Relaxed point defects in MgCdGe2P4 (I-4)

Each is one defect in a periodic cell, named by the atoms that it adds and removes. Nearby atoms may have rearranged, and its site needn't be the most stable one. Unless it was free, the lattice is the bulk crystal's, which may come from another functional.

Mn in place of one Ge atom (Cd6Ge11Mg6MnP24, charge +3, atomic moments summing to 2.1 μB), relaxed in r2SCAN:
48
Lattice="2.8798 -8.6394 -5.3624 2.8798 8.6394 -5.3624 8.6394 -2.8798 5.3624" pbc="T T T"
Cd 5.702 -2.881 -8.075
Cd 5.759 2.868 -8.046
P 7.199 -1.255 -6.758
P 4.297 -4.494 -6.713
P 4.303 1.268 -6.671
Mg 8.647 -2.924 -5.475
Ge 5.75 -5.738 -5.366
Ge 5.745 -0.045 -5.372
Ge 11.501 0.008 -5.348
Mg 2.911 2.877 -5.271
Mg 8.614 2.868 -5.269
P 4.503 -7.206 -4.06
P 7.031 -4.282 -4.081
P 12.748 -4.255 -4.072
P 10.244 -1.508 -4.093
P 4.511 -1.5 -4.045
P 4.627 4.318 -3.962
P 6.92 1.415 -3.947
Ge 5.78 -8.599 -2.676
Cd 8.619 -5.772 -2.684
Ge 5.787 -2.906 -2.66
Cd 2.89 -0.05 -2.7
Cd 8.715 -0.031 -2.661
Mn 5.76 2.864 -2.713
Ge 11.495 -2.89 -2.635
Ge 11.537 2.87 -2.637
P 4.352 1.732 -1.418
P 7.18 4.016 -1.449
P 10.078 -9.874 -1.31
P 7.161 -7.338 -1.287
P 4.345 -4.166 -1.321
P 10.058 -4.152 -1.315
P 1.444 -1.62 -1.293
P 7.204 -1.624 -1.325
P 10.12 1.604 -1.289
Mg 5.767 0.033 -0.077
Mg 11.503 -5.788 -0.002
Ge 2.927 -2.862 -0.014
Ge 8.634 -2.888 0.035
Mg 0.007 0.017 -0.015
Ge 8.644 2.853 0.015
P 9.881 -7.184 1.34
P 4.148 -1.374 1.303
P 9.898 -1.43 1.347
P 7.363 1.418 1.308
P 7.387 -4.354 1.365
Cd 5.773 -2.814 2.642
Ge 8.628 -0.013 2.681

Mn in place of one Ge atom (Cd6Ge11Mg6MnP24, charge +1, atomic moments summing to 2.2 μB), relaxed in r2SCAN:
48
Lattice="2.8798 -8.6394 -5.3624 2.8798 8.6394 -5.3624 8.6394 -2.8798 5.3624" pbc="T T T"
Cd 5.725 -2.882 -8.055
Cd 5.753 2.876 -8.035
P 4.301 -4.498 -6.691
P 7.227 -1.277 -6.725
P 4.288 1.257 -6.674
Ge 5.749 -5.738 -5.354
Mg 8.637 -2.918 -5.43
Ge 5.75 -0.032 -5.393
Ge 11.499 0.002 -5.36
Mg 2.905 2.876 -5.304
Mg 8.615 2.876 -5.294
P 7.028 -4.297 -4.054
P 12.765 -4.292 -4.065
P 10.247 -1.497 -4.076
P 4.5 -7.211 -4.049
P 4.52 -1.481 -4.043
P 6.935 1.433 -3.989
P 4.603 4.307 -3.994
Ge 5.765 -8.612 -2.681
Cd 8.623 -5.762 -2.677
Ge 5.781 -2.894 -2.674
Ge 11.504 -2.89 -2.673
Cd 2.907 -0.021 -2.696
Cd 8.681 -0.018 -2.684
Mn 5.759 2.869 -2.711
Ge 11.536 2.869 -2.671
P 4.367 1.72 -1.381
P 7.168 4.032 -1.404
P 10.086 -9.889 -1.308
P 7.166 -7.354 -1.293
P 4.352 -4.158 -1.317
P 10.088 -4.148 -1.313
P 1.434 -1.612 -1.313
P 7.196 -1.62 -1.322
P 10.112 1.61 -1.308
Mg 5.769 0.023 -0.056
Mg 11.507 -5.766 0.005
Ge 2.916 -2.859 -0.022
Ge 8.637 -2.891 0.012
Ge 8.643 2.849 0.014
P 9.891 -7.192 1.324
P 4.144 -1.383 1.308
P 9.896 -1.426 1.341
P 7.363 1.412 1.322
P 7.38 -4.343 1.355
Cd 5.751 -2.84 2.662
Ge 8.629 -0.008 2.683
Mg 8.64 -2.87 5.357

Mn in place of one Ge atom (Cd6Ge11Mg6MnP24, charge -1, atomic moments summing to 3.6 μB), relaxed in r2SCAN:
48
Lattice="2.8798 -8.6394 -5.3624 2.8798 8.6394 -5.3624 8.6394 -2.8798 5.3624" pbc="T T T"
Mg 5.761 -0.003 -10.699
Cd 5.831 -2.979 -8.056
Ge 8.648 -0.025 -8.035
Cd 5.719 2.896 -7.98
P 4.312 -4.51 -6.66
P 7.256 -1.33 -6.694
P 4.292 1.227 -6.651
Mg 8.692 -2.948 -5.374
Ge 5.804 -0.043 -5.4
Ge 11.52 -0.011 -5.359
Mg 8.638 2.866 -5.374
Ge 5.718 -5.834 -5.322
P 6.99 -4.314 -4.062
P 4.506 -1.454 -4.054
P 6.975 1.476 -4.131
P 4.563 4.252 -4.124
P 4.445 -7.229 -3.955
P 12.833 -4.319 -3.973
P 10.255 -1.462 -4.027
Cd 8.638 -5.763 -2.721
Ge 5.767 -2.875 -2.7
Ge 11.531 -2.887 -2.673
Cd 2.893 0.019 -2.666
Cd 8.606 0.059 -2.723
Mn 5.769 2.86 -2.677
Ge 11.507 2.882 -2.677
Cd 8.63 5.766 -2.64
P 10.117 -9.892 -1.311
P 7.206 -7.384 -1.33
P 4.351 -4.117 -1.325
P 10.079 -4.135 -1.329
P 1.413 -1.595 -1.342
P 7.173 -1.589 -1.335
P 10.075 1.632 -1.32
P 4.267 1.658 -1.317
P 7.244 4.12 -1.313
Mg 11.516 -5.751 -0.006
Ge 2.867 -2.868 -0.028
Ge 8.62 -2.865 -0.011
Mg 11.517 0.004 -0.008
Mg 5.712 0.051 -0.042
Ge 8.665 2.936 0.027
P 9.892 -7.172 1.323
P 7.368 -4.329 1.318
P 4.146 -1.423 1.31
P 9.888 -1.415 1.315
P 7.397 1.42 1.294
Ge 8.645 0.013 2.684

Mn in place of one Ge atom (Cd6Ge11Mg6MnP24, charge -3, atomic moments summing to 3.8 μB), relaxed in r2SCAN:
48
Lattice="2.8798 -8.6394 -5.3624 2.8798 8.6394 -5.3624 8.6394 -2.8798 5.3624" pbc="T T T"
Mg 5.756 -0.001 -10.686
Cd 5.813 -2.808 -8.054
Ge 8.664 -0.105 -8.078
Cd 5.706 2.807 -8.027
P 4.311 -4.46 -6.719
P 7.239 -1.235 -6.69
P 4.237 1.26 -6.673
Ge 5.731 -5.77 -5.375
Mg 8.551 -2.839 -5.397
Mn 5.748 -0.001 -5.354
Ge 11.476 -0.01 -5.364
Mg 2.905 2.865 -5.367
Ge 5.786 5.705 -5.369
Mg 2.894 -2.862 -5.328
Mg 8.645 2.806 -5.293
P 6.989 -4.312 -4.055
P 10.16 -1.434 -4.085
P 4.526 -7.235 -4.039
P 12.735 -4.26 -4.014
P 4.508 -1.528 -4.021
P 7.001 1.508 -4.001
P 4.515 4.29 -4.029
Cd 8.638 -5.752 -2.71
Ge 5.681 -2.939 -2.664
Ge 11.473 -2.773 -2.682
Cd 2.937 -0.06 -2.691
Cd 8.605 0.067 -2.698
Ge 5.834 2.915 -2.659
Ge 11.534 2.862 -2.661
P 7.193 -7.388 -1.359
P 7.207 -1.657 -1.362
P 10.094 -9.896 -1.3
P 4.33 -4.258 -1.269
P 10.104 -4.142 -1.331
P 1.428 -1.625 -1.278
P 10.114 1.621 -1.27
P 4.34 1.652 -1.324
P 7.186 4.218 -1.255
Mg 5.806 0.009 -0.094
Ge 8.642 -2.891 -0.017
Ge 8.653 2.915 0.001
P 4.222 -1.428 1.204
P 9.883 -7.182 1.299
P 7.4 -4.353 1.333
P 9.914 -1.442 1.324
P 7.402 1.414 1.299
Cd 5.756 -2.869 2.661
Ge 8.654 -0.014 2.677

Mn in place of one Ge atom (Cd6Ge11Mg6MnP24, charge -2, atomic moments summing to 4.3 μB), relaxed in r2SCAN:
48
Lattice="2.8798 -8.6394 -5.3624 2.8798 8.6394 -5.3624 8.6394 -2.8798 5.3624" pbc="T T T"
Mg 5.748 0 -10.681
Cd 5.789 -2.83 -8.027
Cd 5.7 2.836 -8.009
P 4.293 -4.478 -6.683
P 7.251 -1.224 -6.726
P 4.219 1.267 -6.677
Ge 5.745 -5.754 -5.361
Mg 8.558 -2.831 -5.386
Mn 5.742 -0.002 -5.355
Ge 11.485 0.017 -5.359
Mg 2.885 2.88 -5.362
Ge 5.767 5.733 -5.356
Mg 2.878 -2.856 -5.321
Mg 8.626 2.823 -5.282
P 10.185 -1.424 -4.07
P 4.512 -7.219 -4.033
P 6.996 -4.3 -4.03
P 12.736 -4.263 -3.997
P 4.499 -1.524 -4.008
P 6.992 1.492 -3.986
P 4.499 4.309 -4.024
Ge 5.785 -8.693 -2.71
Cd 8.633 -5.744 -2.683
Ge 5.687 -2.925 -2.658
Ge 11.463 -2.792 -2.674
Cd 2.92 -0.041 -2.688
Cd 8.608 0.06 -2.669
Ge 5.809 2.917 -2.667
Ge 11.516 2.882 -2.654
Cd 8.626 5.77 -2.668
P 10.094 -9.886 -1.298
P 7.177 -7.372 -1.343
P 4.327 -4.214 -1.27
P 10.088 -4.129 -1.315
P 7.182 -1.661 -1.336
P 1.419 -1.619 -1.285
P 10.093 1.647 -1.269
P 4.334 1.662 -1.33
P 7.164 4.196 -1.257
Mg 5.78 0.014 -0.078
Ge 8.629 -2.882 0.01
Ge 8.632 2.924 0.024
P 9.879 -7.171 1.326
P 7.375 -4.339 1.346
P 4.192 -1.416 1.257
P 9.897 -1.428 1.347
P 7.37 1.424 1.31
Ge 8.635 0.007 2.685

Mn in place of one Ge atom (Cd6Ge11Mg6MnP24, atomic moments summing to 2.9 μB), relaxed in r2SCAN:
48
Lattice="2.8798 -8.6394 -5.3624 2.8798 8.6394 -5.3624 8.6394 -2.8798 5.3624" pbc="T T T"
Cd 5.791 -2.902 -8.054
Cd 5.749 2.885 -8.004
P 4.311 -4.489 -6.702
P 7.245 -1.278 -6.699
P 4.297 1.244 -6.654
Mg 2.882 -8.626 -5.36
Ge 5.738 -5.787 -5.384
Mg 8.675 -2.927 -5.429
Ge 5.756 -0.049 -5.368
Ge 11.502 0.009 -5.353
Mg 2.911 2.877 -5.306
Mg 8.593 2.868 -5.283
P 7.017 -4.314 -4.09
P 10.252 -1.485 -4.053
P 4.48 -7.207 -4.021
P 12.809 -4.295 -4.021
P 4.492 -1.504 -4.049
P 6.922 1.431 -4.005
P 4.594 4.268 -4.012
Ge 5.766 -8.618 -2.681
Cd 8.624 -5.767 -2.707
Ge 5.772 -2.91 -2.697
Ge 11.524 -2.886 -2.67
Cd 2.839 -0.065 -2.69
Cd 8.647 0.001 -2.693
Ge 11.512 2.861 -2.667
Mn 5.782 2.865 -2.623
P 4.258 1.632 -1.431
P 7.267 4.126 -1.4
P 10.116 -9.852 -1.302
P 7.169 -7.349 -1.296
P 4.348 -4.138 -1.299
P 10.083 -4.148 -1.332
P 1.406 -1.645 -1.298
P 7.18 -1.628 -1.337
P 10.1 1.601 -1.303
Mg 5.754 0.057 -0.096
Mg 11.501 -5.775 -0.017
Ge 2.901 -2.864 0.022
Ge 8.624 -2.895 -0.006
Ge 8.67 2.914 -0.002
P 9.896 -7.185 1.333
P 4.169 -1.364 1.303
P 9.878 -1.431 1.32
P 7.382 1.435 1.281
P 7.368 -4.336 1.351
Cd 5.787 -2.797 2.693
Ge 8.639 0.02 2.662

Mn in place of one Ge atom (Cd6Ge11Mg6MnP24, charge +2, atomic moments summing to 1.6 μB), relaxed in r2SCAN:
48
Lattice="2.8798 -8.6394 -5.3624 2.8798 8.6394 -5.3624 8.6394 -2.8798 5.3624" pbc="T T T"
Cd 5.702 -2.867 -8.06
Cd 5.755 2.866 -8.047
P 4.302 -4.502 -6.703
P 7.226 -1.272 -6.746
P 4.291 1.267 -6.672
Mg 8.641 -2.905 -5.455
Mg 2.881 -8.626 -5.362
Ge 5.745 -5.738 -5.362
Ge 5.756 -0.042 -5.402
Ge 11.489 0.006 -5.357
Mg 2.901 2.877 -5.283
Mg 8.613 2.869 -5.284
P 7.037 -4.291 -4.08
P 12.754 -4.274 -4.064
P 10.239 -1.501 -4.078
P 4.509 -7.211 -4.048
P 4.523 -1.486 -4.049
P 6.922 1.418 -3.969
P 4.614 4.318 -3.971
Ge 5.773 -8.605 -2.681
Cd 8.611 -5.764 -2.686
Ge 5.795 -2.903 -2.677
Ge 11.494 -2.886 -2.657
Cd 2.898 -0.044 -2.7
Cd 8.699 -0.021 -2.673
Mn 5.759 2.869 -2.716
Ge 11.535 2.864 -2.64
P 4.36 1.728 -1.402
P 7.176 4.024 -1.433
P 10.093 -9.876 -1.297
P 7.159 -7.343 -1.29
P 4.345 -4.159 -1.331
P 10.075 -4.159 -1.31
P 1.44 -1.617 -1.296
P 7.202 -1.626 -1.324
P 10.107 1.606 -1.291
Mg 5.768 0.025 -0.068
Mg 11.511 -5.781 0.002
Ge 2.926 -2.86 -0.015
Ge 8.637 -2.898 0.025
Ge 8.641 2.86 0.017
P 9.879 -7.186 1.332
P 4.151 -1.384 1.31
P 9.895 -1.433 1.347
P 7.365 1.417 1.31
P 7.382 -4.355 1.368
Cd 5.773 -2.816 2.661
Ge 8.627 -0.006 2.679
